Relaxed surfaces of CaN16Hf31C16 (Cm)

Miller indices refer to the conventional cell with roughly a = 13.0 Å, b = 13.0 Å, c = 9.2 Å, beta = 90.0°. A slab's termination, or an adsorbate's site, needn't be the most stable one. Unless it was free, the lattice is the bulk crystal's, which may come from another functional.

A (001) slab (32 C, 2 Ca, 62 Hf and 32 N atoms), relaxed in r2SCAN with the first 64 atoms held:
128
Lattice="9.1886 0 0 -0.0007 9.1886 0 0 0 31.1446" pbc="T T F"
Hf 4.605 0.023 12.144
C 6.897 0.009 12.129
Hf 2.306 2.306 12.127
C 4.602 2.288 12.128
Hf 6.878 2.282 12.111
N 9.177 2.289 12.13
Hf 0.023 4.605 12.144
C 2.288 4.603 12.128
Hf 4.575 4.576 12.131
N 6.904 4.581 12.128
C 0.008 6.897 12.129
Hf 2.281 6.878 12.111
N 4.581 6.905 12.128
Hf 6.902 6.903 12.124
N 2.288 9.177 12.13
Hf 9.171 9.172 12.132
N 0.002 0.002 14.335
Hf 2.31 0.019 14.447
Hf 0.019 2.31 14.447
C 2.287 2.287 14.428
Hf 4.582 2.304 14.408
N 6.904 2.299 14.436
Hf 2.304 4.583 14.408
C 4.606 4.606 14.446
Hf 6.887 4.61 14.408
C 9.18 4.596 14.431
N 2.299 6.905 14.436
Hf 4.61 6.887 14.408
C 6.891 6.892 14.444
Hf 9.173 6.88 14.406
C 4.595 9.18 14.431
Hf 6.879 9.174 14.406
Hf 4.592 0.02 16.698
N 6.808 0 16.722
Hf 2.285 2.286 16.724
N 4.618 2.299 16.72
Hf 6.921 2.298 16.746
C 9.167 2.372 16.723
Hf 0.02 4.592 16.698
N 2.299 4.619 16.72
Hf 4.58 4.58 16.715
N 6.891 4.596 16.722
N 0 6.808 16.722
Hf 2.297 6.921 16.746
N 4.596 6.891 16.722
Hf 6.895 6.896 16.727
C 2.371 9.167 16.723
Ca 9.161 9.162 16.723
Hf 2.303 0.008 19
Hf 0.008 2.303 19
C 2.287 2.287 19.014
Hf 4.59 2.313 19.034
C 6.903 2.299 19.008
Hf 2.313 4.59 19.034
C 4.605 4.606 18.999
Hf 6.872 4.599 19.035
N 9.178 4.597 19.011
C 2.299 6.904 19.008
Hf 4.598 6.873 19.035
C 6.893 6.893 18.997
Hf 9.185 6.888 19.039
N 4.596 9.179 19.011
Hf 6.888 9.185 19.039
N 0.004 0.004 19.105
Ca 9.154 9.155 7.184
N 4.612 2.314 7.544
C 9.164 2.413 7.508
N 2.314 4.612 7.544
N 9.154 6.771 7.549
C 2.412 9.164 7.508
N 6.77 9.155 7.549
Hf 2.293 2.294 7.631
N 6.868 4.61 7.583
N 4.61 6.868 7.583
Hf 4.593 0.02 7.676
Hf 6.907 2.324 7.656
Hf 0.019 4.593 7.676
Hf 4.584 4.584 7.68
Hf 2.324 6.907 7.656
Hf 6.878 6.879 7.674
Hf 2.243 0.007 9.823
Hf 0.006 2.243 9.823
C 2.281 2.281 9.783
C 6.904 2.295 9.791
C 4.6 4.601 9.803
N 9.181 4.596 9.789
C 2.295 6.904 9.791
C 6.892 6.893 9.784
N 4.595 9.182 9.789
Hf 6.936 0 9.86
Hf 4.585 2.305 9.885
Hf 2.305 4.585 9.885
Hf 6.877 4.59 9.904
Hf 0 6.936 9.86
Hf 4.59 6.877 9.904
N 9.187 9.187 9.853
Hf 4.613 0.028 21.289
C 6.898 0.005 21.342
Hf 2.322 2.322 21.286
C 4.6 2.29 21.345
Hf 6.865 2.287 21.278
Hf 0.028 4.613 21.289
C 2.29 4.6 21.345
Hf 4.574 4.575 21.287
C 0.004 6.898 21.342
Hf 2.287 6.865 21.278
Hf 6.898 6.899 21.284
Hf 9.16 9.161 21.3
N 9.184 2.286 21.372
N 6.903 4.587 21.354
N 4.586 6.903 21.354
N 2.285 9.184 21.372
Hf 2.311 0.012 23.496
Hf 0.012 2.311 23.496
Hf 4.591 2.299 23.53
Hf 2.298 4.591 23.53
Hf 6.89 4.6 23.497
Hf 4.6 6.89 23.497
Hf 9.176 6.878 23.517
Hf 6.878 9.177 23.517
N 0.007 0.007 23.564
C 2.276 2.276 23.638
N 6.917 2.288 23.589
C 4.602 4.602 23.634
C 9.18 4.585 23.613
N 2.288 6.917 23.589
C 6.894 6.895 23.633
C 4.585 9.18 23.613

A (110) slab (32 C, 2 Ca, 62 Hf and 32 N atoms), relaxed in r2SCAN with the first 64 atoms held:
128
Lattice="9.1886 0 0 0.0014 9.1878 0 0 0 31.1561" pbc="T T F"
N 6.89 0.001 12.133
Hf 2.312 2.313 12.127
C 4.604 2.278 12.142
Hf 6.871 2.314 12.135
N 9.177 2.29 12.133
Hf 0.023 4.611 12.142
C 2.288 4.594 12.14
Hf 4.575 4.598 12.113
N 6.904 4.595 12.118
Hf 2.304 6.874 12.12
C 4.606 6.913 12.143
Hf 6.887 6.875 12.147
C 9.18 6.898 12.133
Hf 0.02 9.164 12.129
Hf 4.58 9.182 12.117
N 2.299 9.187 12.155
N 9.187 0.001 14.344
N 4.594 0.001 14.428
Hf 6.894 0.006 14.432
C 2.297 2.287 14.44
Hf 4.597 2.314 14.409
C 6.891 2.276 14.43
Hf 9.183 2.319 14.425
C 0.008 4.596 14.434
Hf 2.281 4.578 14.415
N 4.581 4.595 14.442
Hf 6.902 4.591 14.44
N 2.299 6.903 14.442
Hf 4.61 6.875 14.424
C 6.891 6.911 14.429
Hf 9.173 6.873 14.417
Hf 2.296 0.025 14.458
C 2.37 0.002 16.703
N 6.806 0.002 16.725
Ca 9.16 0.002 16.699
Hf 2.301 2.28 16.733
N 4.594 2.291 16.715
Hf 6.886 2.319 16.722
N 0.002 2.384 16.728
N 2.288 4.598 16.714
Hf 4.604 4.611 16.749
C 6.896 4.596 16.735
Hf 9.171 4.6 16.709
N 0.001 6.802 16.727
Hf 2.31 6.914 16.744
C 4.595 6.898 16.717
Hf 6.879 6.873 16.711
Hf 4.592 9.165 16.745
Hf 2.283 0.004 19.011
N 4.616 0 19.024
Hf 6.919 0.026 19.023
Hf 0.006 2.28 19.028
C 2.284 2.294 19.012
Hf 4.588 2.314 19.038
C 6.901 2.287 19.024
Hf 2.305 4.594 19.032
C 4.602 4.595 19.014
Hf 6.877 4.579 19.007
N 9.176 4.598 19.015
Hf 0.018 6.914 19.036
C 2.286 6.895 19.013
Hf 4.582 6.875 19.03
N 6.904 6.904 19.025
C 9.165 0.003 19.097
Ca 9.161 0.005 7.242
C 2.402 0.014 7.513
N 2.285 4.581 7.545
C 6.899 4.59 7.546
C 4.613 6.887 7.522
N 6.79 0.008 7.6
Hf 2.318 2.283 7.647
N 4.609 2.3 7.562
N 9.18 2.417 7.574
Hf 4.592 4.604 7.647
N 9.168 6.766 7.557
Hf 2.317 6.902 7.633
Hf 6.882 2.325 7.662
Hf 9.181 4.596 7.683
Hf 6.876 6.865 7.669
Hf 4.6 9.175 7.674
Hf 6.955 0.019 9.85
C 2.288 2.293 9.788
C 6.901 2.295 9.804
C 4.604 4.597 9.807
N 9.173 4.6 9.79
C 2.29 6.895 9.791
N 6.9 6.894 9.777
Hf 2.25 9.186 9.828
N 4.618 9.182 9.816
C 9.169 0.002 9.851
Hf 0.013 2.242 9.858
Hf 4.584 2.309 9.887
Hf 2.312 4.596 9.88
Hf 6.864 4.575 9.88
Hf 0.027 6.947 9.854
Hf 4.568 6.878 9.876
Hf 4.586 0.004 21.269
Hf 2.313 2.326 21.284
Hf 6.87 2.318 21.291
Hf 0.025 4.613 21.292
Hf 4.573 4.593 21.275
Hf 2.298 6.864 21.277
Hf 6.893 6.871 21.287
Hf 0.008 9.164 21.304
N 2.29 0.006 21.386
N 6.895 0.004 21.35
C 4.601 2.282 21.356
N 9.178 2.286 21.367
C 2.287 4.594 21.354
N 6.902 4.594 21.362
C 4.606 6.91 21.359
C 9.18 6.9 21.351
Hf 2.298 0.019 23.495
Hf 6.89 0 23.491
Hf 4.594 2.307 23.517
Hf 9.185 2.313 23.508
Hf 2.288 4.589 23.523
Hf 6.898 4.596 23.51
Hf 4.606 6.886 23.502
Hf 9.179 6.876 23.522
N 4.581 9.173 23.547
C 6.887 2.278 23.648
N 4.592 4.607 23.599
C 9.187 4.596 23.623
N 2.311 6.922 23.629
C 6.879 6.908 23.643
N 0.01 9.183 23.572
C 2.298 2.27 23.664
